Relaxed structures: Cs3Cl2Br

A uniaxial stress strained Cs3Cl2Br along [0001]. Positive strain is tensile. Indices refer to the conventional cell of the ordered crystal (P-6m2). The atoms and the rest of the lattice relaxed, so that the only stress is the imposed one.

Cs3Cl2Br (P-6m2), relaxed in PBEsol (VASP):
{"group": "P-6m2", "cell": {"a": 4.787, "c": 12.858}, "sites": [["Br", "1a", 0, 0, 0], ["Cl", "2h", "1/3", "2/3", 0.3368], ["Cs", "1f", "2/3", "1/3", 0.5], ["Cs", "2i", "2/3", "1/3", 0.175]]}

Cs3Cl2Br (P-6m2), relaxed in LDA (CP2K):
{"group": "P-6m2", "cell": {"a": 4.685, "c": 12.615}, "sites": [["Br", "1a", 0, 0, 0], ["Cl", "2h", "1/3", "2/3", 0.3375], ["Cs", "1f", "2/3", "1/3", 0.5], ["Cs", "2i", "2/3", "1/3", 0.1759]]}

Cs3Cl2Br (P-6m2), -0.8% uniaxial strain along [0001], relaxed in PBEsol (VASP):
{"group": "P-6m2", "cell": {"a": 4.8, "c": 12.756}, "sites": [["Br", "1a", 0, 0, 0], ["Cl", "2h", "1/3", "2/3", 0.3367], ["Cs", "1f", "2/3", "1/3", 0.5], ["Cs", "2i", "2/3", "1/3", 0.175]]}

Cs3Cl2Br (P-6m2), -0.8% uniaxial strain along [0001], relaxed in LDA (CP2K):
{"group": "P-6m2", "cell": {"a": 4.699, "c": 12.514}, "sites": [["Br", "1a", 0, 0, 0], ["Cl", "2h", "1/3", "2/3", 0.3375], ["Cs", "1f", "2/3", "1/3", 0.5], ["Cs", "2i", "2/3", "1/3", 0.1759]]}

Cs3Cl2Br (P-6m2), +0.8% uniaxial strain along [0001], relaxed in PBEsol (VASP):
{"group": "P-6m2", "cell": {"a": 4.774, "c": 12.961}, "sites": [["Br", "1a", 0, 0, 0], ["Cl", "2h", "1/3", "2/3", 0.3369], ["Cs", "1f", "2/3", "1/3", 0.5], ["Cs", "2i", "2/3", "1/3", 0.175]]}

Cs3Cl2Br (P-6m2), +0.8% uniaxial strain along [0001], relaxed in LDA (CP2K):
{"group": "P-6m2", "cell": {"a": 4.671, "c": 12.716}, "sites": [["Br", "1a", 0, 0, 0], ["Cl", "2h", "1/3", "2/3", 0.3376], ["Cs", "1f", "2/3", "1/3", 0.5], ["Cs", "2i", "2/3", "1/3", 0.1759]]}

Cs3Cl2Br (P-6m2), +1.6% uniaxial strain along [0001], relaxed in PBEsol (VASP):
{"group": "P-6m2", "cell": {"a": 4.761, "c": 13.064}, "sites": [["Br", "1a", 0, 0, 0], ["Cl", "2h", "1/3", "2/3", 0.337], ["Cs", "1f", "2/3", "1/3", 0.5], ["Cs", "2i", "2/3", "1/3", 0.175]]}

Cs3Cl2Br (P-6m2), +1.6% uniaxial strain along [0001], relaxed in LDA (CP2K):
{"group": "P-6m2", "cell": {"a": 4.657, "c": 12.817}, "sites": [["Br", "1a", 0, 0, 0], ["Cl", "2h", "1/3", "2/3", 0.3376], ["Cs", "1f", "2/3", "1/3", 0.5], ["Cs", "2i", "2/3", "1/3", 0.1758]]}

Cs3Cl2Br (P-6m2), +1.6% uniaxial strain along [0001], other dimensions held, relaxed in PBEsol (VASP):
{"group": "P-6m2", "cell": {"a": 4.787, "c": 13.064}, "sites": [["Br", "1a", 0, 0, 0], ["Cl", "2h", "1/3", "2/3", 0.3368], ["Cs", "1f", "2/3", "1/3", 0.5], ["Cs", "2i", "2/3", "1/3", 0.1749]]}

Cs3Cl2Br (P-6m2), +1.6% uniaxial strain along [0001], other dimensions held, relaxed in LDA (CP2K):
{"group": "P-6m2", "cell": {"a": 4.685, "c": 12.817}, "sites": [["Br", "1a", 0, 0, 0], ["Cl", "2h", "1/3", "2/3", 0.3375], ["Cs", "1f", "2/3", "1/3", 0.5], ["Cs", "2i", "2/3", "1/3", 0.1757]]}
